Relaxed structures from a DFT study of Al on Cu's site at the 1/2⟨110⟩ 60° dislocation in Cu (Fm-3m)

They can include metastable forms and reference structures, such as a clean host or a free molecule. Learned potentials proposed many of the starting structures, and made any amorphous part.

The defect in the dipole's cell (AlCu629), relaxed in PBEsol with the first 420 atoms held:
630
Lattice="38.3183 0 -0.6299 1.134 24.7042 0.6525 0 0 7.559" pbc="T T T"
Cu 37.302 9.267 -0.253
Cu 19.851 2.97 -0.183
Cu 34.447 11.239 -0.177
Cu 31.819 0.883 -0.057
Cu 24.316 2.868 -0.147
Cu 28.772 2.868 -0.083
Cu 25.798 4.902 -0.086
Cu 21.376 4.965 -0.121
Cu 16.905 5.121 -0.135
Cu 22.924 6.986 -0.073
Cu 27.272 6.958 -0.053
Cu 31.613 7.018 -0.056
Cu 18.603 7.118 -0.092
Cu 35.933 7.139 -0.117
Cu 33.022 9.123 -0.106
Cu 36.321 1.027 0.007
Cu 33.232 2.956 -0.027
Cu 37.722 3.107 0.033
Cu 30.205 4.933 -0.049
Cu 34.618 5.036 -0.019
Cu 1.882 7.311 0.271
Cu 34.638 21.572 0.59
Cu 36.044 23.65 0.636
Cu 2.519 1.179 0.718
Cu 0.779 5.183 0.729
Cu 37.773 19.651 0.664
Cu 39.147 21.733 0.676
Cu 3.948 3.23 0.837
Cu 36.519 17.538 0.844
Cu 7.054 1.239 0.867
Cu 38.01 13.446 0.908
Cu 16.083 1.089 0.986
Cu 11.574 1.232 0.953
Cu 8.514 3.272 1.002
Cu 5.376 5.264 1.049
Cu 36.582 11.314 0.997
Cu 35.155 15.408 1.004
Cu 22.087 2.905 1.091
Cu 26.544 2.857 1.143
Cu 17.604 3.058 1.067
Cu 13.071 3.241 1.051
Cu 19.151 5.034 1.129
Cu 14.624 5.216 1.125
Cu 9.965 5.306 1.124
Cu 38.073 7.225 1.056
Cu 35.164 9.186 1.094
Cu 33.741 13.292 1.095
Cu 29.57 0.842 1.157
Cu 34.068 0.947 1.237
Cu 31.001 2.902 1.207
Cu 23.59 4.921 1.154
Cu 28.002 4.907 1.194
Cu 32.408 4.977 1.225
Cu 20.756 7.04 1.176
Cu 25.098 6.959 1.198
Cu 29.444 6.98 1.209
Cu 33.777 7.071 1.185
Cu 16.478 7.215 1.163
Cu 8.213 7.37 1.197
Cu 12.332 7.409 1.169
Cu 30.876 9.075 1.191
Cu 13.807 9.441 1.219
Cu 9.595 9.493 1.25
Cu 32.311 11.181 1.15
Cu 35.471 3.026 1.258
Cu 36.843 5.107 1.274
Cu 5.38 9.435 1.33
Cu 6.79 11.538 1.327
Cu 15.279 11.455 1.26
Cu 11.032 11.574 1.276
Cu 8.23 13.638 1.325
Cu 12.496 13.624 1.302
Cu 9.696 15.72 1.333
Cu 6.839 17.767 1.347
Cu 3.883 19.775 1.335
Cu 2.234 23.81 1.326
Cu 4.005 7.338 1.35
Cu 2.533 11.462 1.442
Cu 3.964 13.57 1.393
Cu 1.111 15.571 1.445
Cu 5.401 15.675 1.358
Cu 2.503 17.683 1.365
Cu 11.186 17.778 1.36
Cu 8.288 19.837 1.367
Cu 12.703 19.811 1.406
Cu 5.296 21.849 1.355
Cu 9.753 21.882 1.421
Cu 6.732 23.905 1.412
Cu 1.119 9.351 1.524
Cu 14.21 21.822 1.469
Cu 15.713 23.815 1.548
Cu 11.227 23.913 1.505
Cu 0.26 1.11 1.93
Cu 35.528 19.575 1.856
Cu 36.899 21.653 1.904
Cu 33.785 23.576 1.852
Cu 38.3 23.733 1.927
Cu 1.669 3.186 1.986
Cu 38.663 17.619 2.031
Cu 4.785 1.219 2.052
Cu 9.318 1.248 2.18
Cu 13.827 1.177 2.232
Cu 6.231 3.251 2.2
Cu 3.078 5.236 2.17
Cu 38.716 11.397 2.162
Cu 37.29 15.494 2.156
Cu 34.39 17.446 2.242
Cu 19.851 2.97 2.336
Cu 15.343 3.156 2.32
Cu 10.794 3.279 2.294
Cu 37.302 9.267 2.267
Cu 34.447 11.239 2.343
Cu 35.876 13.363 2.262
Cu 24.316 2.868 2.373
Cu 28.772 2.868 2.437
Cu 25.798 4.902 2.434
Cu 21.376 4.965 2.399
Cu 16.905 5.121 2.384
Cu 7.662 5.286 2.365
Cu 12.299 5.29 2.387
Cu 22.924 6.986 2.447
Cu 18.603 7.118 2.427
Cu 35.933 7.139 2.403
Cu 14.389 7.326 2.424
Cu 10.282 7.41 2.438
Cu 33.022 9.123 2.414
Cu 31.819 0.883 2.463
Cu 36.321 1.027 2.526
Cu 33.232 2.956 2.492
Cu 30.205 4.933 2.47
Cu 34.618 5.036 2.501
Cu 27.272 6.958 2.466
Cu 31.613 7.018 2.463
Cu 6.117 7.343 2.503
Cu 15.915 9.339 2.473
Cu 7.49 9.461 2.54
Cu 11.7 9.499 2.49
Cu 13.156 11.537 2.525
Cu 37.722 3.107 2.552
Cu 4.665 11.505 2.634
Cu 8.911 11.566 2.556
Cu 6.098 13.609 2.611
Cu 10.362 13.648 2.569
Cu 7.548 15.706 2.6
Cu 11.843 15.705 2.593
Cu 4.669 17.732 2.61
Cu 13.359 17.744 2.632
Cu 9.011 17.784 2.611
Cu 1.675 19.72 2.579
Cu 6.086 19.815 2.609
Cu 10.493 19.836 2.647
Cu 3.066 21.799 2.589
Cu 7.524 21.876 2.647
Cu 4.482 23.87 2.623
Cu 3.256 9.406 2.669
Cu 1.828 13.517 2.715
Cu 3.254 15.63 2.651
Cu 11.98 21.866 2.709
Cu 8.982 23.918 2.724
Cu 1.882 7.311 2.79
Cu 13.468 23.881 2.791
Cu 34.638 21.572 3.11
Cu 2.519 1.179 3.238
Cu 0.779 5.183 3.249
Cu 37.773 19.651 3.183
Cu 39.147 21.733 3.195
Cu 36.044 23.65 3.156
Cu 7.054 1.239 3.387
Cu 3.948 3.23 3.357
Cu 38.01 13.446 3.427
Cu 36.519 17.538 3.364
Cu 16.083 1.089 3.505
Cu 11.574 1.232 3.472
Cu 8.514 3.272 3.521
Cu 36.582 11.314 3.517
Cu 35.155 15.408 3.524
Cu 22.087 2.905 3.61
Cu 17.604 3.058 3.587
Cu 13.071 3.241 3.571
Cu 19.151 5.034 3.649
Cu 14.624 5.216 3.644
Cu 5.376 5.264 3.569
Cu 9.965 5.306 3.644
Cu 38.073 7.225 3.576
Cu 35.164 9.186 3.614
Cu 33.741 13.292 3.615
Cu 29.57 0.842 3.676
Cu 26.544 2.857 3.662
Cu 31.001 2.902 3.727
Cu 23.59 4.921 3.674
Cu 28.002 4.907 3.713
Cu 32.408 4.977 3.744
Cu 20.756 7.04 3.696
Cu 25.098 6.959 3.718
Cu 29.444 6.98 3.729
Cu 33.777 7.071 3.705
Cu 16.478 7.215 3.683
Cu 8.213 7.37 3.717
Cu 12.332 7.409 3.689
Cu 30.876 9.075 3.711
Cu 13.807 9.441 3.739
Cu 32.311 11.181 3.669
Cu 34.068 0.947 3.757
Cu 35.471 3.026 3.777
Cu 36.843 5.107 3.793
Cu 5.38 9.435 3.849
Cu 9.595 9.493 3.769
Cu 6.79 11.538 3.847
Cu 15.279 11.455 3.779
Cu 11.032 11.574 3.796
Cu 8.23 13.638 3.844
Cu 12.496 13.624 3.822
Cu 2.234 23.81 3.846
Cu 4.005 7.338 3.87
Cu 3.964 13.57 3.913
Cu 5.401 15.675 3.878
Cu 9.696 15.72 3.853
Cu 2.503 17.683 3.885
Cu 6.839 17.767 3.866
Cu 11.186 17.778 3.88
Cu 3.883 19.775 3.854
Cu 8.288 19.837 3.887
Cu 12.703 19.811 3.925
Cu 5.296 21.849 3.875
Cu 9.753 21.882 3.941
Cu 6.732 23.905 3.932
Cu 1.119 9.351 4.043
Cu 2.533 11.462 3.961
Cu 1.111 15.571 3.965
Cu 14.21 21.822 3.989
Cu 11.227 23.913 4.024
Cu 15.713 23.815 4.068
Cu 0.26 1.11 4.449
Cu 35.528 19.575 4.376
Cu 36.899 21.653 4.424
Cu 33.785 23.576 4.372
Cu 38.3 23.733 4.447
Cu 1.669 3.186 4.505
Cu 38.663 17.619 4.55
Cu 4.785 1.219 4.571
Cu 9.318 1.248 4.7
Cu 6.231 3.251 4.719
Cu 3.078 5.236 4.69
Cu 38.716 11.397 4.681
Cu 37.29 15.494 4.676
Cu 13.827 1.177 4.751
Cu 15.343 3.156 4.84
Cu 10.794 3.279 4.814
Cu 37.302 9.267 4.786
Cu 35.876 13.363 4.781
Cu 34.39 17.446 4.762
Cu 24.316 2.868 4.892
Cu 19.851 2.97 4.856
Cu 21.376 4.965 4.919
Cu 16.905 5.121 4.904
Cu 7.662 5.286 4.885
Cu 12.299 5.29 4.907
Cu 18.603 7.118 4.947
Cu 35.933 7.139 4.922
Cu 14.389 7.326 4.943
Cu 33.022 9.123 4.934
Cu 34.447 11.239 4.862
Cu 31.819 0.883 4.982
Cu 36.321 1.027 5.046
Cu 28.772 2.868 4.956
Cu 33.232 2.956 5.012
Cu 25.798 4.902 4.953
Cu 30.205 4.933 4.99
Cu 34.618 5.036 5.02
Cu 22.924 6.986 4.966
Cu 27.272 6.958 4.986
Cu 31.613 7.018 4.983
Cu 6.117 7.343 5.022
Cu 10.282 7.41 4.958
Cu 15.915 9.339 4.992
Cu 11.7 9.499 5.01
Cu 13.156 11.537 5.045
Cu 37.722 3.107 5.072
Cu 7.49 9.461 5.06
Cu 8.911 11.566 5.076
Cu 6.098 13.609 5.131
Cu 10.362 13.648 5.089
Cu 7.548 15.706 5.12
Cu 11.843 15.705 5.113
Cu 4.669 17.732 5.129
Cu 9.011 17.784 5.13
Cu 1.675 19.72 5.099
Cu 6.086 19.815 5.129
Cu 3.066 21.799 5.109
Cu 4.482 23.87 5.142
Cu 3.256 9.406 5.188
Cu 4.665 11.505 5.153
Cu 1.828 13.517 5.234
Cu 3.254 15.63 5.17
Cu 13.359 17.744 5.151
Cu 10.493 19.836 5.167
Cu 7.524 21.876 5.167
Cu 11.98 21.866 5.229
Cu 8.982 23.918 5.244
Cu 1.882 7.311 5.31
Cu 13.468 23.881 5.311
Cu 34.638 21.571 5.63
Cu 37.773 19.651 5.703
Cu 39.147 21.733 5.715
Cu 36.044 23.65 5.675
Cu 2.519 1.179 5.758
Cu 0.779 5.183 5.768
Cu 7.054 1.239 5.907
Cu 3.948 3.23 5.877
Cu 38.01 13.446 5.947
Cu 36.519 17.538 5.883
Cu 16.083 1.089 6.025
Cu 11.574 1.232 5.992
Cu 8.514 3.272 6.041
Cu 36.582 11.314 6.036
Cu 35.155 15.408 6.043
Cu 22.087 2.905 6.13
Cu 17.604 3.058 6.107
Cu 13.071 3.241 6.09
Cu 5.376 5.264 6.088
Cu 38.073 7.225 6.096
Cu 35.164 9.186 6.133
Cu 33.741 13.292 6.134
Cu 29.57 0.842 6.196
Cu 26.544 2.857 6.182
Cu 31.001 2.902 6.247
Cu 23.59 4.921 6.194
Cu 28.002 4.907 6.233
Cu 19.151 5.034 6.168
Cu 14.624 5.216 6.164
Cu 9.965 5.306 6.164
Cu 20.756 7.04 6.215
Cu 25.098 6.959 6.237
Cu 29.444 6.98 6.249
Cu 33.777 7.071 6.224
Cu 16.478 7.215 6.202
Cu 8.213 7.37 6.236
Cu 12.332 7.409 6.209
Cu 30.876 9.075 6.231
Cu 32.311 11.181 6.189
Cu 34.068 0.947 6.277
Cu 35.471 3.026 6.297
Cu 32.408 4.977 6.264
Cu 36.843 5.107 6.313
Cu 13.807 9.441 6.258
Cu 9.595 9.493 6.289
Cu 15.279 11.455 6.299
Cu 11.032 11.574 6.316
Cu 12.496 13.624 6.342
Cu 4.005 7.338 6.389
Cu 5.38 9.435 6.369
Cu 6.79 11.538 6.367
Cu 3.964 13.57 6.433
Cu 8.23 13.638 6.364
Cu 5.401 15.675 6.397
Cu 9.696 15.72 6.373
Cu 2.503 17.683 6.404
Cu 6.839 17.767 6.386
Cu 11.186 17.778 6.4
Cu 3.883 19.775 6.374
Cu 8.288 19.837 6.406
Cu 12.703 19.811 6.445
Cu 5.296 21.849 6.395
Cu 2.234 23.81 6.365
Cu 2.533 11.462 6.481
Cu 1.111 15.571 6.484
Cu 14.21 21.822 6.509
Cu 9.753 21.882 6.461
Cu 6.732 23.905 6.452
Cu 11.227 23.913 6.544
Cu 1.119 9.351 6.563
Cu 15.713 23.815 6.588
Cu 35.528 19.575 6.895
Cu 36.899 21.653 6.944
Cu 33.785 23.576 6.892
Cu 0.26 1.11 6.969
Cu 1.669 3.186 7.025
Cu 38.3 23.733 6.966
Cu 4.785 1.219 7.091
Cu 38.663 17.619 7.07
Cu 9.318 1.248 7.22
Cu 6.231 3.251 7.239
Cu 3.078 5.236 7.209
Cu 38.716 11.397 7.201
Cu 37.29 15.494 7.196
Cu 13.827 1.177 7.271
Cu 10.794 3.279 7.334
Cu 35.876 13.363 7.301
Cu 34.39 17.446 7.281
Cu 15.343 3.156 7.359
Cu 7.662 5.286 7.405
Cu 12.299 5.29 7.426
Cu 6.117 7.343 7.542
Cu 14.389 7.326 7.463
Cu 10.282 7.41 7.478
Cu 15.915 9.339 7.512
Cu 11.7 9.499 7.53
Cu 7.49 9.461 7.58
Cu 13.156 11.537 7.565
Cu 8.911 11.566 7.595
Cu 10.362 13.648 7.61
Cu 7.548 15.706 7.64
Cu 11.843 15.705 7.633
Cu 4.669 17.732 7.649
Cu 1.675 19.72 7.619
Cu 6.086 19.815 7.648
Cu 3.066 21.799 7.628
Cu 3.256 9.406 7.708
Cu 4.665 11.505 7.673
Cu 6.098 13.609 7.651
Cu 3.254 15.63 7.69
Cu 13.359 17.744 7.671
Cu 9.011 17.784 7.651
Cu 10.493 19.836 7.686
Cu 7.524 21.876 7.688
Cu 11.98 21.866 7.75
Cu 4.482 23.87 7.662
Cu 1.828 13.517 7.754
Cu 8.982 23.918 7.763
Cu 13.468 23.881 7.83
Cu 18.338 0.992 -0.262
Cu 27.322 0.825 -0.156
Cu 22.832 0.852 -0.229
Cu 30.176 11.139 -0.064
Cu 31.608 13.243 -0.092
Cu 24.434 9.027 -0.037
Cu 28.73 9.04 -0.048
Cu 20.152 9.135 -0.045
Cu 25.912 11.09 -0.017
Cu 21.646 11.158 -0.004
Cu 23.115 13.186 0.028
Cu 27.36 13.181 -0.008
Cu 28.778 15.287 0.005
Cu 30.155 17.399 0.034
Cu 24.57 15.229 0.067
Cu 20.341 15.365 0.083
Cu 25.98 17.34 0.124
Cu 21.831 17.38 0.141
Cu 24.048 19.468 0.185
Cu 28.655 19.46 0.199
Cu 25.527 21.472 0.271
Cu 22.477 23.551 0.33
Cu 33.241 19.514 0.435
Cu 30.083 21.494 0.379
Cu 26.993 23.498 0.388
Cu 31.524 23.529 0.525
Cu 20.587 0.908 1.012
Cu 25.075 0.826 1.06
Cu 26.583 9.02 1.221
Cu 22.289 9.067 1.22
Cu 18.028 9.229 1.212
Cu 28.044 11.108 1.225
Cu 29.481 13.21 1.218
Cu 30.892 15.31 1.21
Cu 32.268 17.402 1.166
Cu 23.779 11.105 1.251
Cu 19.519 11.244 1.256
Cu 25.242 13.159 1.277
Cu 20.991 13.259 1.295
Cu 16.75 13.468 1.3
Cu 22.455 15.275 1.337
Cu 26.676 15.252 1.302
Cu 18.233 15.481 1.344
Cu 13.983 15.658 1.338
Cu 23.906 17.332 1.391
Cu 28.057 17.379 1.354
Cu 19.763 17.495 1.398
Cu 15.517 17.684 1.382
Cu 26.372 19.445 1.44
Cu 21.703 19.505 1.433
Cu 17.152 19.687 1.428
Cu 30.94 19.482 1.53
Cu 23.239 21.496 1.513
Cu 18.703 21.658 1.49
Cu 27.805 21.478 1.568
Cu 24.732 23.506 1.612
Cu 20.221 23.629 1.575
Cu 32.365 21.517 1.749
Cu 29.256 23.508 1.707
Cu 22.832 0.851 2.291
Cu 18.338 0.991 2.258
Cu 27.321 0.824 2.364
Cu 31.608 13.243 2.428
Cu 33.02 15.343 2.382
Cu 24.434 9.028 2.483
Cu 28.73 9.04 2.472
Cu 20.152 9.136 2.475
Cu 25.913 11.088 2.503
Cu 30.176 11.139 2.455
Cu 21.646 11.16 2.515
Cu 17.398 11.349 2.517
Cu 23.117 13.189 2.548
Cu 27.362 13.178 2.513
Cu 28.781 15.286 2.525
Cu 18.871 13.361 2.558
Cu 14.626 13.561 2.56
Cu 24.569 15.24 2.581
Cu 20.346 15.372 2.601
Cu 16.114 15.582 2.602
Cu 25.97 17.343 2.634
Cu 30.158 17.399 2.553
Cu 21.845 17.388 2.651
Cu 17.655 17.6 2.651
Cu 24.04 19.452 2.69
Cu 28.662 19.462 2.719
Cu 19.407 19.597 2.692
Cu 14.921 19.762 2.68
Cu 16.451 21.75 2.742
Cu 25.52 21.467 2.791
Cu 20.966 21.563 2.759
Cu 22.474 23.553 2.85
Cu 17.965 23.724 2.822
Cu 30.085 21.496 2.898
Cu 26.99 23.496 2.908
Cu 33.241 19.514 2.955
Cu 31.525 23.53 3.044
Cu 20.587 0.908 3.532
Cu 25.075 0.825 3.58
Cu 26.583 9.02 3.741
Cu 22.289 9.067 3.739
Cu 18.028 9.229 3.731
Cu 28.044 11.107 3.745
Cu 29.481 13.209 3.739
Cu 30.893 15.31 3.73
Cu 32.269 17.403 3.686
Cu 23.779 11.106 3.772
Cu 19.519 11.244 3.776
Cu 25.242 13.161 3.793
Cu 20.991 13.26 3.815
Cu 16.75 13.468 3.819
Cu 26.676 15.254 3.816
Cu 22.456 15.276 3.85
Cu 18.234 15.481 3.863
Cu 13.984 15.658 3.857
Cu 23.905 17.332 3.9
Cu 28.057 17.379 3.866
Cu 19.764 17.494 3.909
Cu 15.518 17.684 3.903
Cu 21.704 19.506 3.949
Cu 17.152 19.687 3.949
Cu 26.375 19.446 3.951
Cu 23.238 21.498 4.028
Cu 18.703 21.657 4.012
Cu 30.94 19.482 4.051
Cu 27.806 21.479 4.086
Cu 24.731 23.507 4.132
Cu 20.221 23.628 4.096
Cu 29.257 23.508 4.226
Cu 32.365 21.517 4.269
Cu 22.832 0.852 4.811
Cu 18.338 0.991 4.778
Cu 27.322 0.825 4.883
Cu 31.608 13.243 4.948
Cu 33.019 15.344 4.902
Cu 24.434 9.027 5.002
Cu 28.73 9.04 4.992
Cu 20.152 9.135 4.994
Cu 25.912 11.09 5.022
Cu 30.176 11.139 4.975
Cu 21.645 11.159 5.035
Cu 17.397 11.348 5.036
Cu 27.36 13.181 5.033
Cu 28.779 15.287 5.044
Cu 23.115 13.187 5.068
Cu 18.868 13.358 5.077
Cu 14.626 13.56 5.08
Cu 24.569 15.231 5.095
Cu 20.341 15.366 5.12
Cu 16.114 15.581 5.122
Cu 25.98 17.344 5.143
Cu 30.155 17.399 5.072
Cu 21.831 17.381 5.162
Cu 17.659 17.599 5.17
Cu 24.055 19.47 5.194
Cu 28.655 19.461 5.239
Cu 19.412 19.593 5.213
Cu 14.921 19.762 5.2
Cu 25.529 21.473 5.31
Cu 20.969 21.559 5.281
Cu 16.45 21.751 5.262
Cu 17.965 23.725 5.342
Cu 30.083 21.495 5.418
Cu 26.993 23.498 5.428
Cu 22.476 23.551 5.37
Cu 33.24 19.514 5.475
Cu 31.525 23.529 5.564
Cu 25.076 0.826 6.1
Cu 20.587 0.908 6.052
Cu 30.891 15.311 6.25
Cu 32.267 17.402 6.206
Cu 26.583 9.021 6.26
Cu 22.289 9.066 6.259
Cu 18.027 9.228 6.251
Cu 23.778 11.103 6.291
Cu 28.044 11.108 6.264
Cu 19.517 11.241 6.296
Cu 25.239 13.16 6.314
Cu 29.481 13.21 6.258
Cu 20.988 13.254 6.335
Cu 16.749 13.467 6.339
Cu 26.673 15.257 6.338
Cu 22.449 15.271 6.373
Cu 18.232 15.479 6.383
Cu 13.984 15.658 6.377
Al 23.903 17.347 6.424
Cu 28.056 17.38 6.389
Cu 19.765 17.49 6.434
Cu 15.518 17.684 6.422
Cu 26.361 19.443 6.476
Cu 21.717 19.5 6.471
Cu 17.153 19.687 6.468
Cu 23.246 21.497 6.549
Cu 18.703 21.657 6.531
Cu 30.938 19.481 6.57
Cu 27.804 21.476 6.606
Cu 20.221 23.627 6.615
Cu 24.734 23.509 6.651
Cu 29.257 23.507 6.746
Cu 32.363 21.517 6.789
Cu 33.019 15.344 7.421
Cu 17.397 11.348 7.556
Cu 18.868 13.358 7.598
Cu 14.626 13.56 7.6
Cu 16.114 15.582 7.642
Cu 17.658 17.599 7.69
Cu 19.413 19.593 7.73
Cu 14.921 19.762 7.719
Cu 20.97 21.56 7.798
Cu 16.45 21.751 7.782
Cu 17.965 23.725 7.861
